Relaxed structures: Pca21 Bi2MoO6(100) on P63mc ZnO(10-10)

1 cell of Bi2MoO6(100) on 5 of ZnO(10-10), with [001] along [0001]; the film is strained by −0.1% and −5.0% in the plane and +1.6% along its normal. The learned potential PET-MAD placed the film on the substrate, for up to three pairs of terminations. DFT then relaxed up to 6 Å on each side of the interface, with the rest of the substrate held and the rest of the film rigid, and the same atoms of each slab alone.

The interface (28 Bi, 14 Mo, 164 O and 80 Zn atoms), relaxed in r2SCAN+rVV10:
286
Lattice="0 5.2019 0 -16.1602 0 0 0 0 56" pbc="T T F"
O -14.547 3.217 7.33
O -11.315 3.217 7.33
O -8.083 3.217 7.33
O -4.851 3.217 7.33
O -1.619 3.217 7.33
Zn -14.551 5.027 7.654
Zn -11.319 5.027 7.654
Zn -8.087 5.027 7.654
Zn -4.855 5.027 7.654
Zn -1.623 5.027 7.654
Zn -12.931 2.608 8.132
Zn -9.699 2.608 8.132
Zn -6.467 2.608 8.132
Zn -3.235 2.608 8.132
Zn -0.003 2.608 8.132
O -12.935 0.644 8.258
O -9.703 0.644 8.258
O -6.471 0.644 8.258
O -3.239 0.644 8.258
O -0.007 0.644 8.258
O -12.929 3.235 10.088
O -9.697 3.235 10.088
O -6.465 3.235 10.088
O -3.233 3.235 10.088
O -0.001 3.235 10.088
Zn -12.93 5.194 10.161
Zn -9.698 5.194 10.161
Zn -6.465 5.194 10.161
Zn -3.233 5.194 10.161
Zn -0.002 5.194 10.161
O -14.545 0.644 11.037
O -11.313 0.644 11.037
O -8.081 0.644 11.037
O -4.849 0.644 11.037
O -1.617 0.644 11.037
Zn -14.545 2.624 11.006
Zn -11.313 2.624 11.006
Zn -8.081 2.624 11.006
Zn -4.849 2.624 11.006
Zn -1.617 2.624 11.006
Zn -14.544 0.002 12.891
Zn -11.312 0.002 12.891
Zn -8.08 0.002 12.891
Zn -4.848 0.002 12.891
Zn -1.616 0.002 12.891
O -14.544 3.228 12.891
O -11.312 3.228 12.891
O -8.08 3.228 12.891
O -4.848 3.228 12.891
O -1.616 3.228 12.891
O -12.928 0.627 13.824
O -9.696 0.627 13.824
O -6.464 0.627 13.824
O -3.232 0.627 13.824
O 0 0.627 13.824
Zn -12.928 2.603 13.824
Zn -9.696 2.603 13.824
Zn -6.464 2.603 13.824
Zn -3.232 2.603 13.824
Zn 0 2.603 13.824
Zn -12.928 0.002 15.69
Zn -9.696 0.002 15.69
Zn -6.464 0.002 15.69
Zn -3.232 0.002 15.69
Zn 0 0.002 15.69
O -12.928 3.228 15.69
O -9.696 3.228 15.69
O -6.464 3.228 15.69
O -3.232 3.228 15.69
O 0 3.228 15.69
O -14.544 0.627 16.623
O -11.312 0.627 16.623
O -8.08 0.627 16.623
O -4.848 0.627 16.623
O -1.616 0.627 16.623
Zn -14.544 2.603 16.623
Zn -11.312 2.603 16.623
Zn -8.08 2.603 16.623
Zn -4.848 2.603 16.623
Zn -1.616 2.603 16.623
Zn -14.544 0.002 18.489
Zn -11.312 0.002 18.489
Zn -8.08 0.002 18.489
Zn -4.848 0.002 18.489
Zn -1.616 0.002 18.489
O -14.544 3.228 18.489
O -11.312 3.228 18.489
O -8.08 3.228 18.489
O -4.848 3.228 18.489
O -1.616 3.228 18.489
O -12.928 0.627 19.422
O -9.696 0.627 19.422
O -6.464 0.627 19.422
O -3.232 0.627 19.422
O 0 0.627 19.422
Zn -12.928 2.603 19.422
Zn -9.696 2.603 19.422
Zn -6.464 2.603 19.422
Zn -3.232 2.603 19.422
Zn 0 2.603 19.422
Zn -12.928 0.002 21.288
Zn -9.696 0.002 21.288
Zn -6.464 0.002 21.288
Zn -3.232 0.002 21.288
Zn 0 0.002 21.288
O -12.928 3.228 21.288
O -9.696 3.228 21.288
O -6.464 3.228 21.288
O -3.232 3.228 21.288
O 0 3.228 21.288
O -14.544 0.627 22.221
O -11.312 0.627 22.221
O -8.08 0.627 22.221
O -4.848 0.627 22.221
O -1.616 0.627 22.221
Zn -14.544 2.603 22.221
Zn -11.312 2.603 22.221
Zn -8.08 2.603 22.221
Zn -4.848 2.603 22.221
Zn -1.616 2.603 22.221
Zn -14.623 0.032 24.093
Zn -11.261 0.016 24.084
Zn -4.748 0 24.08
O -8.129 3.215 24.06
O -4.805 3.227 24.077
O -14.596 3.258 24.079
O -11.276 3.251 24.055
O -1.614 3.256 24.102
Zn -8.151 5.181 24.076
Zn -1.599 0.044 24.151
O -6.457 0.585 24.841
Zn -6.468 2.539 24.843
O -12.938 0.677 24.879
Zn -12.927 2.64 24.887
Zn -9.711 2.577 25.025
O -9.699 0.6 25.131
O -3.208 0.644 25.124
Zn -3.216 2.624 25.069
Zn -0.022 2.646 25.078
O -16.154 0.663 25.165
Zn -6.433 5.062 26.624
Zn -12.881 0.066 26.693
O -6.588 3.11 26.693
O -12.846 3.308 26.716
O -9.697 3.195 26.883
O -3.297 3.293 26.932
O -16.145 3.318 26.955
Zn -16.127 0.111 27.131
Zn -3.27 0.091 27.097
Zn -9.726 5.163 27.078
Zn -8.09 2.351 27.628
Zn -14.449 2.667 27.648
Zn -4.97 2.576 27.666
O -7.923 0.359 27.789
O -5.037 0.633 27.752
O -11.406 0.696 27.834
Zn -11.339 2.631 27.762
Zn -1.652 2.687 27.823
O -14.348 0.709 27.898
O -1.617 0.763 27.975
O -13.842 3.435 29.335
O -5.707 3.381 29.336
O -8.87 2.069 29.449
O -1.78 3.758 29.48
O -11.093 3.705 29.553
Bi -12.987 0.129 29.748
Bi -6.59 0.139 29.744
O -3.4 0.911 30.035
Mo -1.766 0.162 30.266
O -0.046 0.705 30.255
Mo -9.705 3.135 30.569
O -8.246 4.211 30.742
Bi -15.306 3.09 30.92
Bi -4.257 3.056 30.897
O -10.291 1.919 31.721
O -1.77 2.131 31.743
O -13.94 4.557 31.769
O -5.684 1.842 31.894
O -13.855 1.905 31.931
O -5.639 4.459 31.919
O -1.95 4.744 31.951
O -10.301 4.4 32.233
O -8.152 0.862 32.896
Bi -6.998 3.093 33.124
O -16.072 3.503 33.154
Bi -15.081 0.525 33.264
Mo -1.708 2.995 33.265
Mo -9.846 0.506 33.36
Bi -4.527 0.495 33.395
Bi -12.555 3.058 33.358
O -3.513 3.345 33.549
O -11.645 1 33.74
O -1.5 1.648 34.38
O -9.523 2.315 34.452
O -5.855 1.907 34.625
O -13.908 4.567 34.645
O -13.939 1.965 34.719
O -5.855 4.488 34.683
O -9.567 4.894 34.929
O -1.536 4.272 35.064
O -3.547 0.812 35.7
O -11.633 3.522 35.767
Bi -12.625 0.555 35.986
Mo -9.853 3.051 36.022
Bi -4.543 3.087 35.971
Mo -1.778 0.459 36.128
Bi -7.089 0.471 36.177
Bi -15.166 3.143 36.154
O -0.001 0.942 36.342
O -8.101 3.441 36.471
O -10.16 1.685 37.102
O -2.058 2.318 37.203
O -5.787 1.893 37.422
O -13.86 4.57 37.431
O -13.857 1.967 37.493
O -5.785 4.496 37.505
O -2.054 4.92 37.723
O -10.158 4.283 37.828
O -8.098 0.835 38.459
O 0.001 3.539 38.585
Bi -15.167 0.542 38.771
Bi -7.087 3.07 38.751
Mo -1.778 3.06 38.797
Mo -9.852 0.45 38.905
Bi -12.625 3.155 38.94
Bi -4.535 0.483 38.959
O -11.632 0.921 39.159
O -3.546 3.417 39.228
O -1.536 1.671 39.86
O -9.567 2.292 39.999
O -5.852 1.882 40.202
O -13.939 4.562 40.208
O -13.941 1.959 40.276
O -5.854 4.488 40.283
O -9.567 4.894 40.488
O -1.536 4.272 40.623
O -3.547 0.812 41.258
O -11.633 3.522 41.326
Bi -12.625 0.555 41.544
Bi -4.543 3.087 41.53
Mo -9.853 3.051 41.581
Bi -7.089 0.471 41.736
Mo -1.778 0.459 41.687
Bi -15.166 3.143 41.712
O -0.001 0.942 41.901
O -8.101 3.441 42.03
O -10.16 1.685 42.661
O -2.058 2.318 42.762
O -5.787 1.893 42.98
O -13.86 4.57 42.99
O -13.854 1.961 43.068
O -5.768 4.483 43.106
O -10.175 4.31 43.342
O -2.079 4.902 43.269
O -8.082 0.798 44.03
O -16.106 3.493 43.988
Bi -7.131 3.033 44.253
Bi -15.189 0.494 44.367
Mo -9.877 0.467 44.449
Mo -1.71 3.038 44.36
Bi -12.704 3.201 44.465
Bi -4.519 0.341 44.595
O -11.625 1.034 44.72
O -3.411 3.457 45.014
O -1.429 1.585 45.273
O -5.86 1.841 45.699
O -9.374 2.254 45.677
O -13.878 4.601 45.819
O -13.993 2.004 45.864
O -9.717 4.813 45.962
O -1.054 4.272 46.13
O -5.885 4.431 46.068
O -3.42 0.866 46.872
Bi -12.475 0.583 47.006
Bi -7.292 0.566 47.087
Mo -1.738 0.266 47.266
Bi -4.683 2.766 47.276
Mo -9.844 2.941 47.298
O -11.604 3.46 47.314
Bi -14.936 2.769 47.655
O -0.53 1.509 47.76
O -8.47 3.802 48.025
O -9.917 1.483 48.225
O -5.959 1.515 48.378
O -13.911 1.174 48.454
O -1.995 4.536 48.667

The strained slab of Pca21 Bi2MoO6(100) alone (28 Bi, 14 Mo and 84 O atoms), relaxed in r2SCAN+rVV10:
126
Lattice="0 5.2019 0 -16.1602 0 0 0 0 33.6" pbc="T T F"
O -9.672 1.972 6.968
O -13.934 3.699 7.22
O -5.711 4.019 7.308
O -1.762 4.106 7.447
O -3.278 1.167 7.759
O -11.159 4.11 7.927
Bi -12.939 0.126 7.97
O -0.046 0.905 8.236
Bi -6.95 0.136 8.369
Mo -1.799 0.361 8.369
Mo -9.922 2.877 8.383
Bi -4.348 3.161 8.612
Bi -15.367 3.136 8.672
O -8.239 3.494 8.776
O -10.559 1.653 9.514
O -5.75 1.828 9.634
O -1.86 2.257 9.677
O -13.937 1.972 9.828
O -13.819 4.591 9.798
O -5.8 4.447 9.981
O -2.118 4.893 10.02
O -10.211 4.157 10.395
O -8.225 0.844 10.623
O -16.137 3.589 11.037
Bi -7.126 2.925 11.065
Bi -15.1 0.574 11.204
Mo -1.746 3.062 11.223
Mo -9.922 0.42 11.287
Bi -12.62 3.09 11.278
Bi -4.518 0.437 11.414
O -3.555 3.403 11.579
O -11.678 0.899 11.666
O -1.508 1.676 12.3
O -9.517 2.272 12.413
O -5.858 1.871 12.545
O -13.926 4.561 12.59
O -13.958 1.955 12.658
O -5.847 4.468 12.709
O -9.563 4.895 12.881
O -1.532 4.272 13.016
O -3.543 0.812 13.651
O -11.629 3.522 13.719
Bi -12.621 0.555 13.937
Bi -4.539 3.087 13.923
Mo -9.849 3.052 13.974
Bi -7.085 0.472 14.129
Mo -1.774 0.459 14.079
Bi -15.162 3.143 14.105
O -16.157 0.943 14.294
O -8.097 3.441 14.423
O -10.156 1.686 15.054
O -2.054 2.319 15.155
O -5.784 1.893 15.373
O -13.853 1.968 15.445
O -13.856 4.571 15.383
O -5.782 4.497 15.457
O -2.051 4.92 15.675
O -10.154 4.284 15.78
O -8.094 0.836 16.411
O -16.155 3.54 16.537
Bi -15.164 0.543 16.723
Bi -7.083 3.07 16.703
Mo -1.774 3.061 16.749
Mo -9.848 0.45 16.857
Bi -4.531 0.483 16.91
Bi -12.621 3.156 16.892
O -11.628 0.922 17.111
O -3.542 3.417 17.18
O -1.532 1.671 17.812
O -9.563 2.293 17.951
O -5.848 1.883 18.154
O -13.937 1.959 18.228
O -5.85 4.488 18.235
O -13.935 4.563 18.16
O -9.563 4.895 18.44
O -1.532 4.272 18.575
O -3.543 0.812 19.21
O -11.629 3.522 19.278
Bi -12.621 0.555 19.496
Mo -9.849 3.052 19.533
Bi -4.539 3.087 19.482
Mo -1.774 0.459 19.638
Bi -7.085 0.472 19.688
Bi -15.162 3.143 19.664
O -16.157 0.943 19.853
O -8.097 3.441 19.982
O -10.156 1.686 20.613
O -2.054 2.319 20.714
O -5.784 1.893 20.932
O -13.856 4.571 20.942
O -13.851 1.962 21.02
O -5.764 4.483 21.058
O -2.075 4.903 21.221
O -10.171 4.31 21.294
O -16.102 3.494 21.94
O -8.078 0.799 21.982
Bi -7.127 3.034 22.205
Bi -15.185 0.494 22.319
Mo -1.706 3.039 22.311
Mo -9.874 0.467 22.401
Bi -12.7 3.202 22.416
Bi -4.515 0.341 22.547
O -11.621 1.034 22.672
O -3.407 3.457 22.966
O -1.425 1.585 23.225
O -9.37 2.255 23.629
O -5.856 1.842 23.651
O -13.989 2.004 23.816
O -13.874 4.601 23.771
O -9.713 4.814 23.914
O -5.881 4.432 24.02
O -1.051 4.273 24.081
O -3.416 0.867 24.824
Bi -12.471 0.583 24.958
Bi -7.288 0.566 25.039
Mo -1.734 0.267 25.218
Bi -4.679 2.767 25.228
Mo -9.84 2.942 25.25
O -11.6 3.461 25.265
Bi -14.932 2.77 25.607
O -0.526 1.509 25.712
O -8.466 3.803 25.977
O -9.913 1.484 26.177
O -5.955 1.515 26.33
O -13.908 1.175 26.406
O -1.991 4.537 26.619

The interface (28 Bi, 14 Mo, 164 O and 80 Zn atoms), relaxed in r2SCAN+rVV10:
286
Lattice="0 5.2019 0 -16.1602 0 0 0 0 56" pbc="T T F"
O -14.547 3.217 7.293
O -11.315 3.217 7.293
O -8.083 3.217 7.293
O -4.851 3.217 7.293
O -1.619 3.217 7.293
Zn -14.551 5.027 7.617
Zn -11.319 5.027 7.617
Zn -8.087 5.027 7.617
Zn -4.855 5.027 7.617
Zn -1.623 5.027 7.617
Zn -12.931 2.608 8.095
Zn -9.699 2.608 8.095
Zn -6.467 2.608 8.095
Zn -3.235 2.608 8.095
Zn -0.003 2.608 8.095
O -12.935 0.644 8.222
O -9.703 0.644 8.222
O -6.471 0.644 8.222
O -3.239 0.644 8.222
O -0.007 0.644 8.222
O -12.929 3.235 10.052
O -9.697 3.235 10.052
O -6.465 3.235 10.052
O -3.233 3.235 10.052
O -0.001 3.235 10.052
Zn -12.93 5.194 10.124
Zn -9.698 5.194 10.124
Zn -6.465 5.194 10.124
Zn -3.233 5.194 10.124
Zn -0.002 5.194 10.124
O -14.545 0.644 11.001
O -11.313 0.644 11.001
O -8.081 0.644 11.001
O -4.849 0.644 11.001
O -1.617 0.644 11.001
Zn -14.545 2.624 10.969
Zn -11.313 2.624 10.969
Zn -8.081 2.624 10.969
Zn -4.849 2.624 10.969
Zn -1.617 2.624 10.969
Zn -14.544 0.002 12.855
Zn -11.312 0.002 12.855
Zn -8.08 0.002 12.855
Zn -4.848 0.002 12.855
Zn -1.616 0.002 12.855
O -14.544 3.228 12.855
O -11.312 3.228 12.855
O -8.08 3.228 12.855
O -4.848 3.228 12.855
O -1.616 3.228 12.855
O -12.928 0.627 13.788
O -9.696 0.627 13.788
O -6.464 0.627 13.788
O -3.232 0.627 13.788
O 0 0.627 13.788
Zn -12.928 2.603 13.788
Zn -9.696 2.603 13.788
Zn -6.464 2.603 13.788
Zn -3.232 2.603 13.788
Zn 0 2.603 13.788
Zn -12.928 0.002 15.654
Zn -9.696 0.002 15.654
Zn -6.464 0.002 15.654
Zn -3.232 0.002 15.654
Zn 0 0.002 15.654
O -12.928 3.228 15.654
O -9.696 3.228 15.654
O -6.464 3.228 15.654
O -3.232 3.228 15.654
O 0 3.228 15.654
O -14.544 0.627 16.587
O -11.312 0.627 16.587
O -8.08 0.627 16.587
O -4.848 0.627 16.587
O -1.616 0.627 16.587
Zn -14.544 2.603 16.587
Zn -11.312 2.603 16.587
Zn -8.08 2.603 16.587
Zn -4.848 2.603 16.587
Zn -1.616 2.603 16.587
Zn -14.544 0.002 18.453
Zn -11.312 0.002 18.453
Zn -8.08 0.002 18.453
Zn -4.848 0.002 18.453
Zn -1.616 0.002 18.453
O -14.544 3.228 18.453
O -11.312 3.228 18.453
O -8.08 3.228 18.453
O -4.848 3.228 18.453
O -1.616 3.228 18.453
O -12.928 0.627 19.386
O -9.696 0.627 19.386
O -6.464 0.627 19.386
O -3.232 0.627 19.386
O 0 0.627 19.386
Zn -12.928 2.603 19.386
Zn -9.696 2.603 19.386
Zn -6.464 2.603 19.386
Zn -3.232 2.603 19.386
Zn 0 2.603 19.386
Zn -12.928 0.002 21.252
Zn -9.696 0.002 21.252
Zn -6.464 0.002 21.252
Zn -3.232 0.002 21.252
Zn 0 0.002 21.252
O -12.928 3.228 21.252
O -9.696 3.228 21.252
O -6.464 3.228 21.252
O -3.232 3.228 21.252
O 0 3.228 21.252
O -14.544 0.627 22.185
O -11.312 0.627 22.185
O -8.08 0.627 22.185
O -4.848 0.627 22.185
O -1.616 0.627 22.185
Zn -14.544 2.603 22.185
Zn -11.312 2.603 22.185
Zn -8.08 2.603 22.185
Zn -4.848 2.603 22.185
Zn -1.616 2.603 22.185
Zn -4.92 0.041 24.047
Zn -1.537 0.032 24.049
O -11.358 3.213 24.044
O -8.048 3.246 24.019
O -4.906 3.279 24.009
O -1.565 3.262 24.033
Zn -11.382 5.187 24.042
Zn -14.556 0.018 24.125
Zn -8.012 0.013 24.056
O -14.549 3.227 24.075
O -3.229 0.719 24.794
Zn -9.686 2.562 24.827
Zn -3.249 2.677 24.826
O -9.706 0.605 24.854
Zn -12.945 2.564 25.001
Zn -6.466 2.626 24.997
Zn -0.001 2.604 25.024
O -12.922 0.585 25.109
O -0.007 0.624 25.126
O -6.461 0.655 25.104
Zn -3.269 0.141 26.605
O -3.324 3.39 26.637
O -9.627 3.161 26.674
Zn -9.66 5.104 26.653
O -6.493 3.324 26.828
O -12.893 3.163 26.902
O -0.055 3.233 26.912
Zn -0.087 0.026 27.116
Zn -6.428 0.093 27.085
Zn -12.877 5.157 27.067
Zn -11.227 2.492 27.585
Zn -1.774 2.676 27.622
Zn -14.567 2.493 27.663
Zn -8.064 2.554 27.651
Zn -4.83 2.804 27.721
O -8.209 0.593 27.762
O -1.844 0.715 27.837
O -4.707 0.866 27.782
O -14.533 0.52 27.863
O -11.114 0.491 27.863
O -10.377 2.69 29.337
O -2.498 3.377 29.305
O -5.348 4.024 29.296
O -14.597 2.443 29.63
Bi -3.368 0.217 29.65
Bi -9.671 0.71 29.736
O -7.607 2.335 29.65
O -0.065 0.051 30.001
O -12.917 0.216 30.238
Mo -14.615 0.792 30.339
Mo -6.256 3.055 30.582
Bi -0.99 3.111 30.811
O -4.828 2.064 30.895
Bi -11.927 3.047 30.89
O -6.84 4.374 31.609
O -10.594 1.57 31.752
O -14.663 4.027 31.751
O -10.511 4.239 31.925
O -2.351 4.351 31.869
O -14.799 1.38 32.028
O -2.259 1.738 31.954
O -6.92 1.88 32.303
O -4.783 0.147 32.891
O -12.731 2.664 33.099
Bi -3.624 3.025 33.143
Bi -11.731 0.438 33.268
Mo -14.536 3.169 33.27
Mo -6.471 0.5 33.352
Bi -1.159 0.476 33.39
Bi -9.194 3.107 33.358
O -0.157 2.814 33.61
O -8.268 5.165 33.687
O -14.284 4.521 34.376
O -6.161 3.873 34.458
O -10.547 1.603 34.643
O -2.476 4.26 34.628
O -2.482 1.675 34.697
O -10.566 4.21 34.719
O -6.193 1.282 34.931
O -14.322 1.904 35.066
O -0.173 0.162 35.702
O -8.259 2.654 35.77
Bi -9.251 0.419 35.988
Mo -6.479 3.124 36.024
Bi -1.169 3.089 35.973
Mo -14.564 0.515 36.13
Bi -3.715 0.502 36.179
Bi -11.792 3.033 36.156
O -12.787 0.032 36.344
O -4.727 2.735 36.473
O -6.786 4.49 37.104
O -14.844 3.857 37.205
O -10.486 1.606 37.433
O -2.413 4.283 37.423
O -2.412 1.679 37.507
O -10.483 4.208 37.495
O -14.841 1.256 37.725
O -6.784 1.892 37.83
O -4.723 0.138 38.461
O -12.785 2.636 38.587
Bi -11.793 0.431 38.773
Mo -14.564 3.116 38.8
Bi -3.713 3.106 38.753
Mo -6.478 0.524 38.907
Bi -9.251 3.02 38.942
Bi -1.161 0.491 38.961
O -8.258 0.053 39.161
O -0.172 2.759 39.23
O -14.322 4.505 39.862
O -6.193 3.883 40.001
O -10.565 1.613 40.21
O -2.478 4.294 40.204
O -2.48 1.688 40.285
O -10.567 4.217 40.278
O -6.193 1.282 40.49
O -14.322 1.904 40.625
O -0.173 0.162 41.26
O -8.259 2.654 41.328
Bi -9.251 0.419 41.546
Bi -1.169 3.089 41.532
Mo -6.479 3.124 41.583
Mo -14.564 0.515 41.689
Bi -3.715 0.502 41.738
Bi -11.792 3.033 41.715
O -12.787 0.032 41.903
O -4.727 2.735 42.032
O -6.786 4.49 42.663
O -14.844 3.857 42.764
O -10.486 1.606 42.992
O -2.413 4.283 42.983
O -2.38 1.673 43.081
O -10.483 4.226 43.08
O -14.821 1.261 43.272
O -6.8 1.886 43.385
O -4.69 0.171 43.947
O -12.731 2.742 43.986
Bi -11.848 0.484 44.331
Bi -3.742 3.127 44.31
Mo -14.514 3.126 44.358
Bi -1.22 0.431 44.528
Mo -6.426 0.539 44.475
Bi -9.335 2.977 44.48
O -8.167 5.19 44.839
O -0.075 2.627 44.933
O -14.377 4.577 45.307
O -5.934 3.942 45.63
O -10.542 1.576 45.78
O -2.563 1.656 45.846
O -10.645 4.172 45.876
O -2.478 4.247 45.851
O -6.047 1.392 45.97
O -13.787 1.906 46.087
Bi -9.229 0.352 47.021
O -0.095 0.541 46.981
O -8.212 2.788 47.11
Bi -1.171 2.919 47.062
Mo -6.489 3.326 47.222
Mo -14.5 0.792 47.299
Bi -3.828 0.834 47.505
Bi -11.703 3.363 47.64
O -13.459 4.57 47.729
O -5.187 2.464 48.128
O -6.637 4.784 48.131
O -2.454 1.989 48.478
O -10.681 4.954 48.459
O -14.479 1.76 48.701

The strained slab of Pca21 Bi2MoO6(100) alone (28 Bi, 14 Mo and 84 O atoms), relaxed in r2SCAN+rVV10:
126
Lattice="0 5.2019 0 -16.1602 0 0 0 0 33.6" pbc="T T F"
O -6.596 4.344 6.929
O -10.387 2.421 7.229
O -2.479 4.593 7.168
O -14.455 2.185 7.527
O -15.919 5.079 7.582
Bi -9.395 0.802 8.006
O -7.614 1.969 7.959
Bi -1.116 3.442 8.134
Mo -6.566 3.406 8.347
Mo -14.566 0.726 8.431
O -12.832 0.203 8.499
Bi -3.747 0.341 8.584
Bi -11.854 2.993 8.655
O -4.807 3.174 8.673
O -7.252 4.545 9.549
O -14.939 3.977 9.68
O -10.423 1.593 9.795
O -2.426 1.658 9.799
O -2.336 4.274 9.805
O -10.523 4.204 9.868
O -15.065 1.332 10.043
O -6.676 2.015 10.365
O -4.819 0.049 10.7
O -12.868 2.604 10.886
Bi -3.678 3.048 11.121
Bi -11.733 0.401 11.182
Mo -14.631 3.144 11.192
Bi -1.163 0.531 11.349
Mo -6.538 0.551 11.291
Bi -9.221 3.089 11.325
O -8.313 0.149 11.665
O -0.217 2.775 11.684
O -14.291 4.507 12.274
O -6.196 3.9 12.412
O -10.564 1.634 12.578
O -2.504 4.277 12.576
O -2.509 1.693 12.651
O -10.582 4.229 12.656
O -6.198 1.286 12.883
O -14.327 1.908 13.018
O -0.178 0.166 13.653
O -8.264 2.658 13.721
Bi -9.256 0.423 13.939
Bi -1.173 3.093 13.924
Mo -6.484 3.128 13.975
Mo -14.569 0.519 14.081
Bi -3.72 0.506 14.13
Bi -11.797 3.037 14.107
O -12.792 0.036 14.295
O -4.732 2.739 14.424
O -6.791 4.494 15.056
O -14.849 3.861 15.156
O -10.491 1.61 15.384
O -10.488 4.212 15.446
O -2.418 4.287 15.375
O -2.416 1.683 15.458
O -14.846 1.26 15.676
O -6.789 1.896 15.782
O -4.728 0.142 16.413
O -12.79 2.64 16.539
Bi -11.798 0.435 16.724
Bi -3.718 3.11 16.705
Mo -14.569 3.12 16.751
Mo -6.482 0.528 16.858
Bi -1.166 0.495 16.912
Bi -9.256 3.024 16.893
O -8.262 0.057 17.113
O -0.177 2.763 17.181
O -14.327 4.509 17.814
O -6.198 3.887 17.952
O -10.57 1.617 18.161
O -2.485 1.692 18.237
O -10.572 4.221 18.23
O -2.483 4.298 18.155
O -6.198 1.286 18.442
O -14.327 1.908 18.576
O -0.178 0.166 19.212
O -8.264 2.658 19.28
Bi -9.256 0.423 19.498
Mo -6.484 3.128 19.534
Bi -1.173 3.093 19.483
Mo -14.569 0.519 19.64
Bi -3.72 0.506 19.689
Bi -11.797 3.037 19.666
O -12.792 0.036 19.854
O -4.732 2.739 19.983
O -6.791 4.494 20.614
O -14.849 3.861 20.715
O -10.491 1.61 20.943
O -2.418 4.287 20.934
O -2.385 1.677 21.032
O -10.488 4.23 21.031
O -14.826 1.265 21.224
O -6.805 1.89 21.336
O -4.695 0.175 21.899
O -12.736 2.746 21.938
Bi -11.852 0.488 22.282
Mo -14.519 3.13 22.309
Bi -3.747 3.131 22.261
Mo -6.431 0.543 22.426
Bi -9.34 2.981 22.432
Bi -1.224 0.435 22.48
O -8.172 5.194 22.79
O -0.08 2.631 22.885
O -14.382 4.581 23.259
O -5.939 3.946 23.582
O -10.546 1.58 23.732
O -2.568 1.66 23.797
O -10.65 4.176 23.827
O -2.483 4.251 23.802
O -6.052 1.396 23.922
O -13.792 1.91 24.038
O -0.1 0.545 24.932
Bi -9.234 0.356 24.972
Bi -1.176 2.923 25.013
O -8.217 2.792 25.061
Mo -6.494 3.331 25.173
Mo -14.505 0.796 25.25
Bi -3.833 0.838 25.456
Bi -11.708 3.366 25.591
O -13.463 4.574 25.68
O -5.192 2.468 26.079
O -6.642 4.788 26.082
O -2.459 1.993 26.429
O -10.686 4.958 26.411
O -14.484 1.764 26.653
